Relaxed crystal structures

GdIn31O48 (R-3), relaxed in r2SCAN:
{"group": "R-3", "cell": {"a": 14.405, "c": 17.609}, "sites": [["Gd", "3a", 0, 0, 0], ["In", "3b", 0, 0, 0.5], ["In", "9e", 0.5, 0, 0], ["In", "9d", 0.5, 0, 0.5], ["In", "18f", 0.1067, 0.9269, 0.1785], ["In", "18f", 0.1056, 0.9282, 0.6785], ["In", "18f", 0.2311, 0.2411, 0.9882], ["In", "18f", 0.227, 0.238, 0.4885], ["O", "18f", 0.8072, 0.6583, 0.2887], ["O", "18f", 0.8058, 0.6559, 0.7889], ["O", "18f", 0.2739, 0.0005, 0.1329], ["O", "18f", 0.272, 0.001, 0.6325], ["O", "18f", 0.0994, 0.9363, 0.8049], ["O", "18f", 0.1005, 0.9362, 0.304], ["O", "18f", 0.1629, 0.0759, 0.9401], ["O", "18f", 0.154, 0.0731, 0.4408]]}

In31CmO48 (R-3), relaxed in r2SCAN:
{"group": "R-3", "cell": {"a": 14.419, "c": 17.617}, "sites": [["Cm", "3a", 0, 0, 0], ["In", "3b", 0, 0, 0.5], ["In", "9e", 0.5, 0, 0], ["In", "9d", 0.5, 0, 0.5], ["In", "18f", 0.1069, 0.9266, 0.1787], ["In", "18f", 0.1055, 0.9283, 0.6787], ["In", "18f", 0.2325, 0.2419, 0.988], ["In", "18f", 0.2268, 0.2377, 0.4884], ["O", "18f", 0.8076, 0.6589, 0.2885], ["O", "18f", 0.8057, 0.6555, 0.7889], ["O", "18f", 0.2744, 0.0007, 0.1332], ["O", "18f", 0.2719, 0.0013, 0.6327], ["O", "18f", 0.099, 0.9364, 0.8053], ["O", "18f", 0.1004, 0.9362, 0.304], ["O", "18f", 0.1662, 0.077, 0.9399], ["O", "18f", 0.1539, 0.0731, 0.4407]]}

GdIn31O48 (R-3), relaxed in r2SCANh:
{"group": "R-3", "cell": {"a": 14.356, "c": 17.547}, "sites": [["Gd", "3a", 0, 0, 0], ["In", "3b", 0, 0, 0.5], ["In", "9e", 0.5, 0, 0], ["In", "9d", 0.5, 0, 0.5], ["In", "18f", 0.1068, 0.9269, 0.1786], ["In", "18f", 0.1057, 0.9282, 0.6786], ["In", "18f", 0.2312, 0.2411, 0.9881], ["In", "18f", 0.2269, 0.2379, 0.4885], ["O", "18f", 0.8073, 0.6583, 0.2887], ["O", "18f", 0.8058, 0.6558, 0.789], ["O", "18f", 0.2739, 0.0005, 0.133], ["O", "18f", 0.272, 0.0009, 0.6326], ["O", "18f", 0.0993, 0.9364, 0.8049], ["O", "18f", 0.1005, 0.9362, 0.304], ["O", "18f", 0.1632, 0.0761, 0.94], ["O", "18f", 0.1541, 0.0732, 0.4408]]}

FeIn31O48 (R-3), relaxed in r2SCAN:
{"group": "R-3", "cell": {"a": 14.327, "c": 17.575}, "sites": [["Fe", "3a", 0, 0, 0], ["In", "3b", 0, 0, 0.5], ["In", "9e", 0.5, 0, 0], ["In", "9d", 0.5, 0, 0.5], ["In", "18f", 0.1051, 0.9286, 0.1773], ["In", "18f", 0.1063, 0.9278, 0.6775], ["In", "18f", 0.2236, 0.2362, 0.9892], ["In", "18f", 0.2277, 0.2394, 0.4888], ["O", "18f", 0.8048, 0.6553, 0.2898], ["O", "18f", 0.8063, 0.6579, 0.7894], ["O", "18f", 0.2709, 0.9996, 0.1314], ["O", "18f", 0.2727, 0.9992, 0.632], ["O", "18f", 0.1014, 0.9362, 0.8035], ["O", "18f", 0.1005, 0.9365, 0.3042], ["O", "18f", 0.145, 0.0695, 0.9417], ["O", "18f", 0.1546, 0.0732, 0.4412]]}

MnIn30HfO48 (R-3), relaxed in r2SCAN:
{"group": "R-3", "cell": {"a": 14.343, "c": 17.609}, "sites": [["Mn", "3a", 0, 0, 0], ["Hf", "3b", 0, 0, 0.5], ["In", "9e", 0.5, 0, 0], ["In", "9d", 0.5, 0, 0.5], ["In", "18f", 0.1055, 0.9283, 0.1761], ["In", "18f", 0.1059, 0.9277, 0.6792], ["In", "18f", 0.2242, 0.2366, 0.9894], ["In", "18f", 0.2289, 0.2402, 0.4882], ["O", "18f", 0.8053, 0.6576, 0.289], ["O", "18f", 0.8057, 0.6546, 0.7902], ["O", "18f", 0.273, 0.0004, 0.1315], ["O", "18f", 0.2705, -0.0013, 0.632], ["O", "18f", 0.1007, 0.9364, 0.8044], ["O", "18f", 0.1011, 0.936, 0.3031], ["O", "18f", 0.1527, 0.0729, 0.9415], ["O", "18f", 0.1466, 0.0689, 0.4405]]}

GdIn31O48 (P2), relaxed in r2SCAN:
{"group": "P2", "cell": {"a": 10.179, "b": 10.184, "c": 10.174, "beta": 89.78}, "sites": [["Gd", "1a", 0, 0.2823, 0], ["In", "1a", 0, 0.7831, 0], ["In", "1c", 0.5, 0.2154, 0], ["In", "1c", 0.5, 0.7158, 0], ["In", "1b", 0, 0.7165, 0.5], ["In", "1b", 0, 0.2163, 0.5], ["In", "1d", 0.5, 0.7842, 0.5], ["In", "1d", 0.5, 0.2844, 0.5], ["In", "2e", 0.0346, -0.0032, 0.2518], ["In", "2e", 0.5353, 0, 0.2502], ["In", "2e", 0.4668, 0.4999, 0.2502], ["In", "2e", 0.9664, 0.5018, 0.2518], ["In", "2e", 0.7491, 0.2506, 0.2844], ["In", "2e", 0.7502, 0.7496, 0.2155], ["In", "2e", 0.749, 0.7495, 0.7148], ["In", "2e", 0.747, 0.2485, 0.7808], ["In", "2e", 0.7479, -0.0036, -0.0023], ["In", "2e", 0.7483, 0.5012, -0.0019], ["In", "2e", 0.7499, 0.0003, 0.4989], ["In", "2e", 0.75, 0.5002, 0.4997], ["O", "2e", 0.8447, 0.1397, 0.6302], ["O", "2e", 0.8409, 0.3655, 0.1349], ["O", "2e", 0.8452, 0.8555, 0.8669], ["O", "2e", 0.8452, 0.6409, 0.3675], ["O", "2e", 0.6549, 0.8601, 0.3673], ["O", "2e", 0.6531, 0.6399, 0.8668], ["O", "2e", 0.6565, 0.1395, 0.1313], ["O", "2e", 0.6532, 0.3601, 0.631], ["O", "2e", 0.8827, 0.0959, 0.3586], ["O", "2e", 0.8823, 0.9041, 0.1393], ["O", "2e", 0.8822, 0.5968, 0.638], ["O", "2e", 0.8765, 0.4065, 0.8514], ["O", "2e", 0.6154, 0.0947, 0.8594], ["O", "2e", 0.6173, 0.9047, 0.6395], ["O", "2e", 0.6177, 0.5961, 0.1397], ["O", "2e", 0.6179, 0.4052, 0.3602], ["O", "2e", 0.8901, 0.6312, 0.0946], ["O", "2e", 0.8851, 0.125, 0.8998], ["O", "2e", 0.8892, 0.8681, 0.5939], ["O", "2e", 0.89, 0.3679, 0.4049], ["O", "2e", 0.6096, 0.8671, 0.0953], ["O", "2e", 0.609, 0.3672, 0.9039], ["O", "2e", 0.6096, 0.6322, 0.595], ["O", "2e", 0.6099, 0.1325, 0.4044]]}

GdIn31O48 (P1), relaxed in r2SCAN:
{"group": "P1", "cell": {"a": 10.221, "b": 10.197, "c": 10.228, "alpha": 90.25, "beta": 90.42, "gamma": 89.81}, "sites": [["Gd", "1a", -0.0078, 0.2855, 0.0113], ["In", "1a", -0.0014, 0.7811, -0.0007], ["In", "1a", 0.5017, 0.2145, -0.0001], ["In", "1a", 0.4875, 0.7039, -0.006], ["In", "1a", 0.0019, 0.7171, 0.5033], ["In", "1a", -0.0004, 0.2125, 0.5024], ["In", "1a", 0.4964, 0.7814, 0.501], ["In", "1a", 0.5007, 0.2878, 0.4978], ["In", "1a", 0.0258, 0.0124, 0.2412], ["In", "1a", 0.9695, 0.9965, 0.7451], ["In", "1a", 0.5234, 0.0144, 0.2704], ["In", "1a", 0.4724, 0.0027, 0.7497], ["In", "1a", 0.4661, 0.5032, 0.2518], ["In", "1a", 0.5326, 0.4994, 0.7466], ["In", "1a", 0.9647, 0.4988, 0.2545], ["In", "1a", 0.0337, 0.4974, 0.7489], ["In", "1a", 0.7634, 0.2372, 0.2758], ["In", "1a", 0.2531, 0.2502, 0.716], ["In", "1a", 0.7601, 0.7432, 0.2273], ["In", "1a", 0.2476, 0.7485, 0.7821], ["In", "1a", 0.7515, 0.7497, 0.7181], ["In", "1a", 0.2419, 0.7514, 0.2847], ["In", "1a", 0.7502, 0.2521, 0.779], ["In", "1a", 0.2542, 0.2492, 0.2173], ["In", "1a", 0.7804, 0.027, 1.0084], ["In", "1a", 0.2557, 0.9964, 0], ["In", "1a", 0.7475, 0.5093, 0.9955], ["In", "1a", 0.2468, 0.4966, 0.0015], ["In", "1a", 0.7492, -0.0011, 0.505], ["In", "1a", 0.2461, 0.0003, 0.501], ["In", "1a", 0.7508, 0.4954, 0.5002], ["In", "1a", 0.2474, 0.498, 0.4984], ["O", "1a", 0.8426, 0.1416, 0.6307], ["O", "1a", 0.1539, 0.1408, 0.3657], ["O", "1a", 0.8222, 0.3867, 0.1395], ["O", "1a", 0.16, 0.3633, 0.8636], ["O", "1a", 0.8463, 0.8627, 0.871], ["O", "1a", 0.1467, 0.8625, 0.133], ["O", "1a", 0.8466, 0.6372, 0.3755], ["O", "1a", 0.1547, 0.6381, 0.6324], ["O", "1a", 0.645, 0.8614, 0.3543], ["O", "1a", 0.3475, 0.861, 0.6389], ["O", "1a", 0.6486, 0.6449, 0.8674], ["O", "1a", 0.34, 0.6398, 0.1326], ["O", "1a", 0.6399, 0.1207, 0.1342], ["O", "1a", 0.3525, 0.137, 0.865], ["O", "1a", 0.6525, 0.3619, 0.6309], ["O", "1a", 0.3468, 0.3612, 0.3673], ["O", "1a", 0.887, 0.0783, 0.383], ["O", "1a", 0.1205, 0.0946, 0.6412], ["O", "1a", 0.8684, 0.8895, 0.1405], ["O", "1a", 0.1226, 0.9009, 0.8591], ["O", "1a", 0.8823, 0.5948, 0.6399], ["O", "1a", 0.115, 0.5964, 0.3632], ["O", "1a", 0.8745, 0.4119, 0.854], ["O", "1a", 0.1235, 0.41, 0.1514], ["O", "1a", 0.6262, 0.0959, 0.8637], ["O", "1a", 0.3853, 0.0926, 0.1433], ["O", "1a", 0.6173, 0.9031, 0.6356], ["O", "1a", 0.3781, 0.9041, 0.3657], ["O", "1a", 0.6114, 0.625, 0.1396], ["O", "1a", 0.3774, 0.5928, 0.8563], ["O", "1a", 0.6171, 0.4083, 0.3578], ["O", "1a", 0.382, 0.4054, 0.6373], ["O", "1a", 0.8936, 0.631, 0.0966], ["O", "1a", 0.1096, 0.631, 0.9043], ["O", "1a", 0.9007, 0.1343, 0.8805], ["O", "1a", 0.138, 0.1355, 0.0847], ["O", "1a", 0.8884, 0.8638, 0.5996], ["O", "1a", 0.1084, 0.8678, 0.4058], ["O", "1a", 0.8898, 0.3621, 0.4035], ["O", "1a", 0.1106, 0.366, 0.5943], ["O", "1a", 0.8965, 0.1455, 0.1436], ["O", "1a", 0.4044, 0.8699, 0.9146], ["O", "1a", 0.6074, 0.3704, 0.9035], ["O", "1a", 0.3948, 0.3696, 0.0961], ["O", "1a", 0.6106, 0.6328, 0.5956], ["O", "1a", 0.3854, 0.6335, 0.4038], ["O", "1a", 0.6158, 0.1383, 0.4082], ["O", "1a", 0.3924, 0.1326, 0.5925]]}
